Relaxed point defects in GeSi2ZnLi6Te2Se8 (P21)

Each is one defect in a periodic cell, named by the atoms that it adds and removes. Nearby atoms may have rearranged, and its site needn't be the most stable one. Unless it was free, the lattice is the bulk crystal's, which may come from another functional.

One Se vacancy (Ge4Li24Se31Si8Te8Zn4, charge +2), loosely relaxed in r2SCAN+rVV10:
79
Lattice="3.4449 6.643 -10.4202 3.4449 -6.643 -10.4202 -13.8463 0 -0.0208" pbc="T T T"
Se -6.366 0.048 -19.984
Se 0.536 0.065 -19.61
Ge -7.423 0.908 -18.126
Te 3.984 -0.059 -17.896
Se -2.836 0.033 -17.674
Zn -0.482 0.813 -17.483
Te -6.319 -0.053 -15.91
Li -6.353 -2.817 -15.844
Si -3.916 0.801 -15.827
Se -3.972 3.085 -15.824
Si 0.429 -2.499 -15.466
Se 0.5 -0.221 -15.499
Te 2.836 -3.371 -15.413
Li 2.865 0.483 -15.436
Te 2.828 3.281 -15.447
Se -3.122 -0.01 -13.882
Zn -2.976 4.11 -13.872
Zn -2.975 -2.467 -13.773
Se -0.652 -3.271 -13.629
Li -0.742 0.828 -13.56
Te -7.498 3.289 -13.562
Se -0.656 3.383 -13.633
Te -7.464 -3.29 -13.379
Li -7.51 0.41 -13.408
Se 3.935 -0.066 -13.324
Ge 3.88 -2.381 -13.196
Ge 3.801 4.212 -13.187
Se -4.041 -3.079 -11.613
Se -3.998 3.374 -11.625
Li -3.89 0.669 -11.481
Si -6.191 3.416 -11.489
Li 0.454 4.211 -11.475
Li 2.501 -5.771 -11.396
Li -3.553 -5.545 -11.433
Li 0.484 -2.501 -11.447
Li 2.498 0.725 -11.41
Se 2.769 3.281 -11.397
Se 2.858 -3.254 -11.348
Si -6.19 -2.321 -11.349
Se -6.275 -0.071 -11.331
Se 0.056 -0.027 -11.347
Se -7.179 3.554 -9.59
Si -0.765 -5.749 -9.493
Se -0.725 -3.523 -9.514
Se -7.071 -3.189 -9.496
Li -9.536 -2.415 -9.495
Se -9.797 0.116 -9.528
Si -0.764 0.9 -9.492
Se -0.677 3.132 -9.54
Li -9.747 4.171 -9.533
Li -2.941 -2.44 -9.306
Li -7.454 0.874 -9.297
Li -7.6 -5.575 -9.17
Se -2.896 0.112 -9.154
Li -2.898 4.145 -9.23
Ge -10.881 0.944 -7.693
Se -10.905 -3.418 -7.598
Li 0.57 -2.789 -7.567
Se -10.885 3.257 -7.508
Li 0.564 3.798 -7.53
Te 0.529 -0.016 -7.444
Li -6.132 -2.447 -7.295
Se -6.265 0.099 -7.153
Li -6.142 4.099 -7.217
Se -3.792 -3.356 -7.014
Zn -3.89 0.829 -7.026
Se -3.791 3.29 -6.998
Li -9.717 -2.812 -5.6
Te -9.785 -0.06 -5.49
Si -7.395 0.826 -5.334
Se -7.454 3.098 -5.301
Si -3.034 -2.497 -5.065
Se -2.945 -0.221 -5.03
Li -0.563 0.488 -4.934
Se -6.754 -0.075 -3.331
Li -4.31 0.803 -3.163
Li -10.989 0.61 -3.111
Se 0.548 -0.122 -2.805
Se -3.376 0.036 -0.958

One Se vacancy (Ge4Li24Se31Si8Te8Zn4, charge -2), loosely relaxed in r2SCAN+rVV10:
79
Lattice="3.4449 6.643 -10.4202 3.4449 -6.643 -10.4202 -13.8463 0 -0.0208" pbc="T T T"
Se -5.89 -0.043 -20.348
Se 0.25 0.133 -19.802
Ge -7.244 0.558 -18.272
Te 3.667 0.018 -18.025
Zn -0.519 0.791 -17.546
Se -2.857 0.035 -17.428
Li -6.395 -2.824 -15.751
Se -4.007 3.085 -15.677
Te 2.829 -3.399 -15.475
Si 0.422 -2.504 -15.525
Se 0.495 -0.231 -15.546
Te -6.207 -0.089 -15.541
Li 2.863 0.434 -15.506
Si -3.913 0.793 -15.537
Te 2.835 3.247 -15.522
Se -0.634 -3.269 -13.669
Zn -2.994 -2.447 -13.718
Se -0.62 3.428 -13.674
Zn -2.999 4.159 -13.743
Se -2.907 0.025 -13.642
Li -0.577 0.886 -13.544
Se 3.946 -0.169 -13.377
Te -7.479 3.373 -13.404
Te -7.52 -3.544 -13.284
Li -7.541 0.602 -13.252
Ge 3.916 4.237 -13.303
Ge 3.886 -2.491 -13.199
Se -4.118 -3.31 -11.664
Se -4.083 3.535 -11.676
Li 0.476 -2.505 -11.465
Li -4.004 0.965 -11.493
Se 2.829 3.387 -11.456
Li 0.469 4.192 -11.46
Li 2.616 -5.948 -11.43
Si -6.203 -2.402 -11.355
Se 0.24 0.012 -11.359
Li 2.673 0.839 -11.408
Si -6.174 4.687 -11.399
Se 2.832 -3.331 -11.347
Se -6.222 -0.176 -11.337
Si -0.988 -5.757 -9.576
Se -0.843 -3.507 -9.597
Se -6.929 3.496 -9.573
Li -9.42 4.118 -9.602
Se -7.064 -3.205 -9.454
Li -9.539 -2.41 -9.496
Se -9.688 0.149 -9.513
Si -0.688 0.871 -9.514
Se -0.674 3.104 -9.495
Li -3.059 -2.48 -9.387
Li -7.35 1.017 -9.416
Li -2.966 4.179 -9.424
Se -2.856 0.097 -9.262
Li -7.482 -5.571 -8.933
Se -10.677 -3.615 -7.673
Li 0.763 -3.268 -7.713
Ge -10.808 0.963 -7.67
Li 0.598 3.956 -7.569
Te 0.628 -0.165 -7.546
Se -10.846 3.298 -7.55
Li -6.242 4.156 -7.288
Li -6.231 -2.447 -7.194
Se -6.306 0.126 -7.209
Zn -3.92 0.835 -7.142
Se -3.828 3.315 -7.053
Se -3.86 -3.354 -7.041
Li -9.861 -2.884 -5.516
Te -9.813 0.013 -5.404
Si -7.415 0.871 -5.363
Se -7.452 3.155 -5.301
Li -0.601 0.471 -5.204
Si -3.003 -2.505 -5.123
Se -2.969 -0.218 -5.138
Se -6.661 0.008 -3.398
Li -4.259 0.813 -3.182
Se 0.483 -0.087 -3.121
Li -11.489 0.487 -1.601
Li -7.868 0.687 -1.183
Se -3.436 0.021 -0.983

One Se vacancy (Ge4Li24Se31Si8Te8Zn4, charge +1, atomic moments summing to 0.6 μB), loosely relaxed in r2SCAN+rVV10:
79
Lattice="3.4449 6.643 -10.4202 3.4449 -6.643 -10.4202 -13.8463 0 -0.0208" pbc="T T T"
Se -6.373 0.017 -19.973
Se 0.541 0.078 -19.59
Ge -7.409 0.894 -18.12
Te 3.987 -0.044 -17.887
Se -2.837 0.027 -17.645
Zn -0.495 0.834 -17.472
Te -6.328 -0.061 -15.89
Li -6.356 -2.831 -15.841
Si -3.924 0.794 -15.806
Se -4.006 3.074 -15.797
Si 0.421 -2.488 -15.473
Se 0.502 -0.209 -15.494
Te 2.807 3.303 -15.465
Te 2.826 -3.373 -15.422
Li 2.867 0.515 -15.426
Se -3.13 -0.018 -13.856
Zn -2.983 -2.478 -13.752
Zn -3.019 4.059 -13.807
Se -0.662 3.389 -13.657
Se -0.648 -3.265 -13.63
Li -0.75 0.837 -13.552
Te -7.531 3.37 -13.555
Te -7.466 -3.343 -13.381
Li -7.53 0.555 -13.404
Se 3.947 -0.087 -13.329
Ge 3.893 -2.401 -13.197
Ge 3.841 4.231 -13.213
Se -4.045 -3.117 -11.607
Se -3.951 3.454 -11.59
Li -3.578 -5.609 -11.451
Li -3.863 0.821 -11.483
Li 0.43 4.203 -11.483
Li 2.502 -5.783 -11.385
Li 0.484 -2.485 -11.446
Li 2.539 0.773 -11.411
Si -6.167 2.918 -11.416
Se 2.755 3.323 -11.427
Se 2.852 -3.26 -11.35
Si -6.197 -2.338 -11.345
Se -6.257 -0.034 -11.347
Se 0.092 0 -11.342
Se -7.142 3.669 -9.576
Li -9.67 4.11 -9.566
Si -0.767 -5.738 -9.484
Se -0.716 -3.509 -9.498
Se -7.079 -3.227 -9.494
Li -9.525 -2.418 -9.507
Se -9.764 0.117 -9.533
Si -0.747 0.911 -9.486
Se -0.645 3.141 -9.494
Li -2.947 -2.442 -9.31
Li -7.459 1.062 -9.31
Li -2.898 4.143 -9.276
Li -7.577 -5.644 -9.194
Se -2.881 0.116 -9.172
Ge -10.855 0.943 -7.699
Se -10.879 -3.43 -7.616
Li 0.595 -2.802 -7.551
Te 0.552 -0.026 -7.451
Se -10.863 3.256 -7.524
Li 0.597 3.814 -7.501
Li -6.2 -2.435 -7.282
Li -6.172 4.069 -7.262
Se -6.281 0.118 -7.19
Zn -3.905 0.838 -7.052
Se -3.849 -3.334 -7.031
Se -3.795 3.306 -7.006
Li -9.782 -2.854 -5.549
Te -9.775 -0.069 -5.501
Si -7.388 0.831 -5.346
Se -7.449 3.103 -5.295
Si -3.047 -2.493 -5.089
Se -2.966 -0.214 -5.056
Li -0.586 0.489 -4.966
Se -6.743 -0.086 -3.359
Li -4.316 0.8 -3.171
Li -11 0.514 -3.085
Se 0.492 -0.085 -2.833
Se -3.385 0.045 -0.951

One Te vacancy (Ge4Li24Se32Si8Te7Zn4, charge +2), loosely relaxed in r2SCAN+rVV10:
79
Lattice="3.4449 6.643 -10.4202 3.4449 -6.643 -10.4202 -13.8463 0 -0.0208" pbc="T T T"
Se -6.296 0.121 -19.929
Se 0.575 0.13 -19.663
Ge -7.361 0.92 -18.072
Te 4.014 -0.049 -17.896
Se -2.825 0.056 -17.615
Zn -0.477 0.822 -17.527
Li -6.354 -2.785 -15.777
Te -6.304 -0.03 -15.833
Si -3.887 0.839 -15.778
Se -3.982 3.116 -15.767
Se 0.534 -0.226 -15.553
Si 0.42 -2.497 -15.535
Li 2.872 0.55 -15.473
Te 2.819 -3.417 -15.415
Te 2.813 3.354 -15.354
Zn -3.022 -2.46 -13.801
Se -3.111 0.003 -13.819
Zn -3.026 4.134 -13.757
Se -0.68 -3.256 -13.71
Li -0.712 0.827 -13.626
Se -0.658 3.41 -13.634
Te -7.535 -3.371 -13.384
Se 3.898 -0.046 -13.357
Li -7.567 0.531 -13.369
Te -7.521 3.316 -13.402
Ge 3.887 -2.36 -13.196
Ge 3.89 4.269 -13.114
Se -4.07 -3.215 -11.71
Se -4.09 3.384 -11.653
Li -4.166 0.828 -11.61
Li -3.995 -5.788 -11.503
Li 0.398 -2.585 -11.526
Li 0.513 4.244 -11.501
Si -6.201 -2.438 -11.369
Se -6.368 -0.21 -11.359
Li 2.601 0.924 -11.406
Li 2.596 -5.681 -11.324
Se 2.818 -3.112 -11.314
Se 0.154 -0.018 -11.313
Se 2.846 3.402 -11.268
Si -6.221 4.193 -11.348
Si -1.14 1.05 -9.955
Se -0.758 3.15 -9.557
Si -0.739 -5.709 -9.527
Se -0.693 -3.47 -9.49
Se -6.952 -3.345 -9.474
Se -7.113 3.283 -9.509
Li -9.474 4.257 -9.477
Li -7.362 -5.819 -9.363
Li -9.39 -2.765 -9.447
Li -3.014 -2.6 -9.419
Se -10.047 -0.175 -9.409
Li -7.541 0.782 -9.43
Li -3.04 4.236 -9.422
Se -2.98 0.056 -9.261
Ge -10.283 1.024 -7.556
Se -10.887 -3.397 -7.542
Se -10.865 3.205 -7.507
Li 0.514 3.773 -7.488
Li 0.538 -3.3 -7.417
Li -6.158 -2.473 -7.263
Li -6.203 4.141 -7.323
Se -6.346 0.085 -7.212
Zn -4.027 0.901 -7.102
Se -3.802 3.332 -7.085
Se -3.797 -3.348 -7.026
Li -9.799 -2.897 -5.435
Se -7.441 3.107 -5.357
Te -9.699 -0.069 -5.325
Si -7.286 0.841 -5.289
Se -2.972 -0.202 -5.183
Si -3.056 -2.485 -5.081
Li -0.64 0.427 -4.923
Se -6.498 -0.021 -3.368
Li -4.127 0.838 -3.162
Se 0.459 -0.058 -2.848
Li -11.021 0.519 -2.797
Se -9.678 -0.221 -0.903
Se -3.251 0.08 -0.941

One Te vacancy (Ge4Li24Se32Si8Te7Zn4, charge -2), loosely relaxed in r2SCAN+rVV10:
79
Lattice="3.4449 6.643 -10.4202 3.4449 -6.643 -10.4202 -13.8463 0 -0.0208" pbc="T T T"
Se -6.358 -0.007 -19.828
Se 0.569 0.089 -19.664
Ge -7.4 0.962 -18.016
Te 3.999 -0.072 -17.863
Se -2.881 0.105 -17.619
Zn -0.504 0.83 -17.547
Li -6.257 -2.751 -15.882
Te -6.333 -0.004 -15.794
Si -3.941 0.909 -15.764
Se -4.031 3.191 -15.743
Te 2.817 -3.362 -15.477
Si 0.403 -2.497 -15.52
Se 0.474 -0.211 -15.55
Li 2.841 0.477 -15.414
Te 2.823 3.259 -15.444
Zn -3.054 -2.514 -13.846
Se -3.133 0.013 -13.837
Se -0.653 3.386 -13.658
Zn -3.002 4.252 -13.739
Se -0.652 -3.215 -13.65
Li -0.735 0.822 -13.552
Te -7.393 3.515 -13.633
Te -7.468 -3.402 -13.484
Li -7.609 0.679 -13.358
Se 3.88 -0.105 -13.281
Ge 3.917 -2.434 -13.237
Ge 3.929 4.243 -13.226
Se -4.068 -3.195 -11.666
Se -4.094 3.431 -11.651
Li -3.993 -5.811 -11.563
Li -4.112 0.856 -11.554
Li 0.515 -2.456 -11.464
Li 0.556 4.112 -11.48
Se 2.869 -3.31 -11.39
Si -6.223 -2.435 -11.41
Se -6.359 -0.202 -11.419
Se 0.173 0.033 -11.366
Se 2.942 3.295 -11.383
Si -6.223 4.255 -11.405
Li 2.637 -5.849 -11.329
Li 2.684 0.672 -11.108
Se -0.704 3.134 -9.559
Se -7.143 3.315 -9.605
Si -0.724 -5.764 -9.5
Se -0.676 -3.531 -9.52
Se -7.073 -3.327 -9.545
Li -9.522 -2.501 -9.491
Si -0.794 0.878 -9.518
Li -7.463 -5.803 -9.399
Li -2.936 -2.435 -9.39
Li -2.953 4.139 -9.373
Se -2.977 0.145 -9.34
Li -7.451 0.749 -9.327
Li -9.633 4.02 -9.307
Se -9.77 -0.054 -9.182
Li 0.583 -2.752 -7.551
Li 0.703 3.68 -7.606
Se -10.857 -3.361 -7.491
Te 0.368 -0.052 -7.506
Li -6.184 -2.454 -7.328
Se -10.85 2.98 -7.339
Li -6.283 4.102 -7.303
Se -6.262 0.055 -7.202
Ge -10.759 0.548 -7.072
Zn -3.967 0.781 -7.146
Se -3.801 -3.337 -7.044
Se -3.836 3.298 -7.04
Li -9.594 -1.818 -5.781
Si -7.67 0.621 -5.379
Se -7.447 3.022 -5.335
Si -3.032 -2.486 -5.082
Se -2.985 -0.218 -5.103
Li -0.63 0.474 -5.072
Se -6.526 0.015 -3.382
Li -4.199 0.839 -3.124
Li -10.961 0.398 -3.013
Se 0.452 -0.071 -2.933
Se -9.728 -0.148 -0.943
Se -3.251 -0.004 -0.915

One Te vacancy (Ge4Li24Se32Si8Te7Zn4, charge +1, atomic moments summing to 0.6 μB), loosely relaxed in r2SCAN+rVV10:
79
Lattice="3.4449 6.643 -10.4202 3.4449 -6.643 -10.4202 -13.8463 0 -0.0208" pbc="T T T"
Se -6.285 0.113 -19.923
Se 0.578 0.136 -19.667
Ge -7.343 0.922 -18.066
Te 4.019 -0.031 -17.901
Se -2.841 0.055 -17.609
Zn -0.488 0.813 -17.531
Li -6.384 -2.771 -15.864
Te -6.298 -0.021 -15.821
Si -3.895 0.844 -15.762
Se -3.976 3.121 -15.742
Se 0.53 -0.232 -15.56
Si 0.407 -2.507 -15.528
Li 2.868 0.535 -15.482
Te 2.804 -3.424 -15.431
Te 2.82 3.334 -15.367
Zn -3.044 -2.484 -13.801
Se -3.096 -0.01 -13.818
Se -0.683 -3.248 -13.691
Zn -3.025 4.155 -13.728
Li -0.704 0.834 -13.631
Se -0.645 3.413 -13.636
Te -7.523 -3.368 -13.41
Se 3.882 -0.069 -13.367
Li -7.583 0.511 -13.353
Te -7.514 3.29 -13.415
Ge 3.889 -2.384 -13.202
Ge 3.905 4.259 -13.118
Se -4.08 -3.239 -11.695
Li -4.134 0.816 -11.603
Se -4.108 3.369 -11.639
Li -4.009 -5.826 -11.526
Li 0.428 -2.56 -11.517
Li 0.54 4.235 -11.498
Si -6.21 -2.44 -11.383
Se -6.337 -0.211 -11.367
Li 2.665 0.911 -11.352
Li 2.625 -5.719 -11.334
Se 2.829 -3.168 -11.332
Se 0.156 0.004 -11.324
Se 2.872 3.406 -11.264
Si -6.25 4.161 -11.335
Si -1.145 1.058 -9.963
Se -0.807 3.172 -9.6
Si -0.728 -5.708 -9.521
Se -0.689 -3.468 -9.495
Se -7 -3.325 -9.493
Li -9.416 -2.594 -9.463
Li -7.673 0.655 -9.466
Se -7.146 3.216 -9.515
Li -7.374 -5.795 -9.356
Li -3.01 -2.593 -9.418
Li -3.085 4.237 -9.407
Li -9.526 4.257 -9.375
Se -10.207 -0.175 -9.348
Se -2.976 0.056 -9.246
Ge -9.802 1.299 -7.635
Se -10.85 -3.402 -7.546
Se -10.993 3.293 -7.515
Li 0.458 3.772 -7.516
Li 0.577 -3.31 -7.434
Li -6.181 -2.482 -7.27
Li -6.268 4.113 -7.316
Se -6.365 0.061 -7.176
Zn -4.073 0.888 -7.073
Se -3.842 3.325 -7.071
Se -3.81 -3.354 -7.028
Li -9.779 -2.794 -5.44
Te -9.728 -0.028 -5.312
Se -7.47 3.083 -5.328
Se -2.921 -0.205 -5.199
Si -7.346 0.792 -5.235
Si -3.047 -2.487 -5.089
Li -0.561 0.401 -4.991
Se -6.424 -0.017 -3.338
Li -4.072 0.843 -3.17
Se 0.48 -0.066 -2.869
Li -10.976 0.501 -2.819
Se -9.695 -0.251 -0.868
Se -3.235 0.075 -0.93

One Te vacancy (Ge4Li24Se32Si8Te7Zn4, charge -1, atomic moments summing to 0.6 μB), relaxed in r2SCAN+rVV10:
79
Lattice="3.4449 6.643 -10.4202 3.4449 -6.643 -10.4202 -13.8463 0 -0.0208" pbc="T T T"
Se -6.381 0.058 -19.897
Se 0.548 0.089 -19.637
Ge -7.417 0.959 -18.053
Te 3.997 -0.08 -17.886
Se -2.892 0.093 -17.636
Zn -0.518 0.819 -17.525
Li -6.297 -2.701 -15.876
Te -6.356 0.023 -15.811
Si -3.94 0.866 -15.774
Se -4.017 3.149 -15.787
Te 2.818 -3.367 -15.483
Si 0.399 -2.506 -15.524
Se 0.461 -0.222 -15.528
Li 2.83 0.472 -15.439
Te 2.788 3.264 -15.419
Zn -3.016 -2.511 -13.813
Se -3.12 -0.004 -13.849
Zn -3.055 4.207 -13.779
Se -0.651 -3.259 -13.658
Se -0.697 3.414 -13.64
Te -7.48 -3.397 -13.489
Li -0.735 0.838 -13.528
Te -7.451 3.473 -13.52
Se 3.886 -0.101 -13.31
Li -7.611 0.658 -13.34
Ge 3.894 -2.428 -13.242
Ge 3.876 4.243 -13.203
Se -4.05 -3.228 -11.674
Se -4.07 3.426 -11.65
Li -3.978 -5.822 -11.55
Li 0.494 -2.453 -11.47
Se -6.239 -0.198 -11.488
Li -3.965 0.829 -11.48
Li 2.514 -5.837 -11.372
Se 2.85 -3.302 -11.397
Si -6.193 -2.432 -11.436
Li 0.504 4.123 -11.433
Si -6.2 4.234 -11.354
Se 0.188 0.041 -11.331
Se 2.893 3.332 -11.348
Li 2.672 0.738 -11.183
Se -7.066 -3.297 -9.571
Se -7.13 3.283 -9.576
Si -0.755 -5.762 -9.505
Se -0.679 -3.53 -9.514
Li -9.519 -2.497 -9.52
Li -7.375 0.743 -9.469
Se -0.66 3.122 -9.457
Li -7.485 -5.763 -9.36
Li -2.941 -2.479 -9.373
Si -0.674 0.871 -9.428
Li -9.555 4.129 -9.398
Li -2.921 4.133 -9.356
Se -9.693 -0.024 -9.329
Se -2.853 0.097 -9.225
Li 0.786 3.691 -7.555
Se -10.905 -3.36 -7.548
Li 0.54 -2.747 -7.523
Li -6.193 -2.464 -7.351
Te 0.607 -0.035 -7.423
Se -10.719 3.069 -7.445
Li -6.265 4.141 -7.353
Se -6.267 0.068 -7.289
Ge -10.438 0.686 -7.198
Zn -3.932 0.799 -7.115
Se -3.818 -3.346 -7.033
Se -3.854 3.295 -7.044
Li -9.748 -2.419 -5.567
Si -7.603 0.809 -5.557
Se -7.445 3.124 -5.375
Si -3.064 -2.49 -5.071
Se -3.016 -0.214 -5.069
Li -0.64 0.465 -5.096
Se -6.803 -0.023 -3.522
Li -4.394 0.795 -3.177
Se 0.384 -0.079 -2.931
Li -11.122 0.521 -2.641
Se -3.374 -0.005 -0.966
Se -9.679 -0.175 -0.818

One Li vacancy (Ge4Li23Se32Si8Te8Zn4, charge -1), loosely relaxed in r2SCAN+rVV10:
79
Lattice="3.4449 6.643 -10.4202 3.4449 -6.643 -10.4202 -13.8463 0 -0.0208" pbc="T T T"
Se -6.332 0.02 -19.873
Se 0.563 0.103 -19.645
Ge -7.362 0.903 -18.021
Te 3.996 -0.016 -17.859
Se -2.881 0.083 -17.637
Zn -0.513 0.823 -17.523
Li -6.375 -2.721 -15.806
Si -3.96 0.83 -15.776
Se -3.996 3.121 -15.774
Te -6.392 0.061 -15.714
Si 0.42 -2.493 -15.507
Se 0.497 -0.211 -15.535
Te 2.821 -3.364 -15.445
Li 2.871 0.47 -15.357
Te 2.816 3.268 -15.427
Zn -3.032 -2.486 -13.761
Se -3.114 -0.006 -13.84
Zn -3.039 4.136 -13.766
Se -0.663 -3.24 -13.657
Se -0.662 3.411 -13.652
Li -0.744 0.84 -13.569
Te -7.512 -3.442 -13.424
Se 4.123 -0.077 -13.355
Te -7.552 3.153 -13.325
Ge 3.926 -2.351 -13.213
Ge 3.91 4.209 -13.184
Se -4.077 -3.213 -11.653
Se -4.094 3.398 -11.655
Se -6.379 -0.189 -11.583
Li -4.024 -5.796 -11.508
Li 0.487 -2.467 -11.467
Li -4.111 0.792 -11.519
Li 2.666 0.803 -11.469
Li 0.467 4.189 -11.461
Se 2.846 -3.25 -11.389
Si -6.224 -2.377 -11.418
Se 0.171 0.04 -11.363
Se 2.799 3.363 -11.361
Si -6.245 4.199 -11.38
Li 2.63 -5.802 -11.349
Si -0.737 -5.73 -9.483
Se -0.685 -3.494 -9.492
Se -7.075 -3.262 -9.538
Li -9.526 -2.488 -9.503
Se -9.769 0.064 -9.506
Li -7.376 0.826 -9.518
Si -0.739 0.91 -9.52
Se -0.694 3.145 -9.498
Se -7.081 3.341 -9.489
Li -9.541 4.11 -9.486
Li -7.434 -5.763 -9.424
Li -2.964 -2.49 -9.385
Li -2.974 4.149 -9.388
Se -2.882 0.101 -9.243
Ge -10.821 0.907 -7.659
Se -10.838 -3.408 -7.534
Li 0.622 -2.831 -7.519
Te 0.553 -0.033 -7.474
Se -10.858 3.228 -7.504
Li 0.603 3.837 -7.526
Li -6.215 -2.473 -7.318
Li -6.218 4.165 -7.291
Se -6.299 0.095 -7.235
Zn -3.933 0.832 -7.117
Se -3.831 -3.337 -7.033
Se -3.832 3.314 -7.034
Te -9.761 -0.089 -5.435
Si -7.373 0.828 -5.37
Li -9.851 -2.918 -5.342
Se -7.463 3.109 -5.339
Si -3.027 -2.497 -5.087
Se -2.957 -0.213 -5.116
Li -0.59 0.497 -5.018
Se -6.572 -0.016 -3.423
Li -4.186 0.835 -3.136
Se 0.465 -0.111 -2.908
Li -11.001 0.459 -2.929
Se -9.723 -0.207 -0.954
Se -3.281 0.048 -0.916

One Zn vacancy (Ge4Li24Se32Si8Te8Zn3, charge -2), loosely relaxed in r2SCAN+rVV10:
79
Lattice="3.4449 6.643 -10.4202 3.4449 -6.643 -10.4202 -13.8463 0 -0.0208" pbc="T T T"
Se -6.326 0.051 -19.87
Se 0.623 0.158 -19.723
Ge -7.446 0.892 -18.049
Te 3.932 0.015 -17.915
Se -2.835 0.121 -17.567
Li -6.328 -2.8 -15.852
Te -6.399 -0.031 -15.793
Si -3.942 0.791 -15.81
Se 0.357 -0.27 -15.712
Se -4.047 3.095 -15.729
Si 0.385 -2.451 -15.503
Li 2.658 0.475 -15.459
Te 2.809 -3.398 -15.431
Te 2.79 3.286 -15.406
Se -3.192 -0.02 -13.804
Zn -3.033 4.11 -13.753
Se -0.679 -3.28 -13.657
Zn -3.016 -2.481 -13.742
Li -0.751 0.812 -13.731
Se -0.673 3.422 -13.64
Te -7.486 -3.357 -13.401
Se 3.881 -0.084 -13.4
Te -7.485 3.29 -13.382
Li -7.592 0.519 -13.306
Ge 3.893 -2.407 -13.238
Ge 3.895 4.228 -13.22
Se -4.085 -3.218 -11.618
Li 0.481 -2.415 -11.555
Se -4.076 3.413 -11.602
Li -4.016 0.819 -11.482
Li 0.472 4.181 -11.481
Li -3.983 -5.825 -11.441
Li 2.695 -5.772 -11.368
Se 2.84 -3.229 -11.376
Se 0.134 0.084 -11.412
Li 2.599 0.823 -11.401
Se 2.846 3.371 -11.366
Si -6.214 -2.422 -11.331
Se -6.299 -0.183 -11.341
Si -6.205 4.227 -11.322
Si -0.764 -5.744 -9.65
Se -0.64 -3.492 -9.634
Se -7.117 -3.293 -9.49
Li -9.55 -2.497 -9.465
Se -9.778 0.062 -9.488
Si -0.753 0.909 -9.537
Se -0.679 3.141 -9.493
Se -7.101 3.35 -9.473
Li -9.547 4.157 -9.473
Li -7.398 -5.831 -9.267
Li -7.409 0.848 -9.347
Li -2.914 4.281 -9.34
Li -2.931 -2.594 -9.231
Se -2.862 0.052 -9.226
Ge -10.861 0.909 -7.652
Li 0.524 -2.907 -7.555
Se -10.91 -3.416 -7.53
Te 0.544 -0.067 -7.499
Se -10.894 3.229 -7.518
Li 0.566 3.882 -7.498
Li -6.148 4.259 -7.283
Li -6.093 -2.611 -7.245
Se -6.276 0.019 -7.191
Zn -3.909 0.82 -7.096
Se -3.755 -3.453 -6.965
Se -3.795 3.254 -7.046
Li -9.826 -2.831 -5.433
Te -9.767 -0.043 -5.432
Si -7.343 0.815 -5.358
Se -7.415 3.093 -5.35
Si -3.088 -2.467 -5.123
Se -2.961 -0.178 -5.073
Li -0.593 0.473 -5.028
Se -6.608 -0.035 -3.394
Li -4.207 0.809 -3.113
Se 0.513 -0.089 -2.93
Li -10.957 0.5 -2.898
Se -3.126 0.043 -0.995
Se -9.724 -0.184 -0.897

One Zn vacancy (Ge4Li24Se32Si8Te8Zn3, charge -1, atomic moments summing to 0.6 μB), loosely relaxed in r2SCAN+rVV10:
79
Lattice="3.4449 6.643 -10.4202 3.4449 -6.643 -10.4202 -13.8463 0 -0.0208" pbc="T T T"
Se -6.134 0.096 -19.796
Se 0.699 0.136 -19.756
Te 4.022 0 -17.966
Ge -7.37 0.915 -18.041
Se -2.612 -0.011 -17.327
Li -6.352 -2.837 -15.84
Se 0.107 -0.279 -15.806
Te -6.326 -0.051 -15.794
Li 2.56 0.505 -15.652
Se -4.004 3.064 -15.724
Si -3.898 0.783 -15.644
Te 2.722 -3.313 -15.476
Si 0.262 -2.52 -15.548
Te 2.795 3.294 -15.422
Se -0.718 -3.292 -13.655
Zn -3.064 -2.514 -13.695
Se -3.183 -0.033 -13.658
Zn -3.016 4.116 -13.733
Li -0.766 0.841 -13.64
Se -0.659 3.428 -13.63
Se 3.75 -0.047 -13.525
Te -7.552 -3.33 -13.407
Te -7.499 3.299 -13.387
Ge 3.829 -2.364 -13.264
Li -7.694 0.524 -13.331
Ge 3.887 4.257 -13.233
Se -4.138 -3.238 -11.594
Li 0.477 -2.416 -11.551
Se -4.091 3.407 -11.603
Li 0.48 4.219 -11.481
Li -3.972 -5.838 -11.449
Se 2.826 -3.21 -11.389
Se -6.377 -0.185 -11.376
Se 0.186 0.075 -11.405
Li -4.1 0.839 -11.391
Li 2.633 0.875 -11.415
Se 2.851 3.419 -11.364
Li 2.829 -5.77 -11.32
Si -6.262 -2.42 -11.33
Si -6.215 4.23 -11.331
Si -0.692 -5.737 -9.676
Se -0.636 -3.488 -9.636
Si -0.746 0.9 -9.551
Se -7.139 -3.274 -9.465
Li -9.569 -2.476 -9.467
Se -9.77 0.073 -9.503
Se -0.695 3.132 -9.524
Se -7.132 3.356 -9.491
Li -9.558 4.188 -9.465
Li -2.913 4.269 -9.389
Li -7.41 0.851 -9.343
Li -7.165 -5.793 -9.212
Li -2.933 -2.624 -9.237
Se -2.853 0.019 -9.239
Ge -10.859 0.915 -7.67
Li 0.536 -2.902 -7.562
Se -10.889 -3.402 -7.508
Te 0.537 -0.06 -7.497
Se -10.903 3.237 -7.517
Li 0.562 3.869 -7.548
Li -6.195 4.098 -7.282
Li -6.076 -2.582 -7.246
Se -6.289 0.018 -7.192
Zn -3.91 0.759 -7.117
Se -3.834 3.211 -7.102
Se -3.757 -3.469 -6.96
Li -9.794 -2.829 -5.415
Te -9.774 -0.045 -5.433
Si -7.351 0.8 -5.348
Se -7.438 3.082 -5.318
Si -3.079 -2.472 -5.123
Se -2.965 -0.185 -5.085
Li -0.614 0.52 -5.051
Se -6.601 -0.043 -3.386
Li -4.189 0.779 -3.106
Se 0.513 -0.062 -2.965
Li -10.96 0.522 -2.905
Se -3.024 0.085 -1.012
Se -9.721 -0.178 -0.905
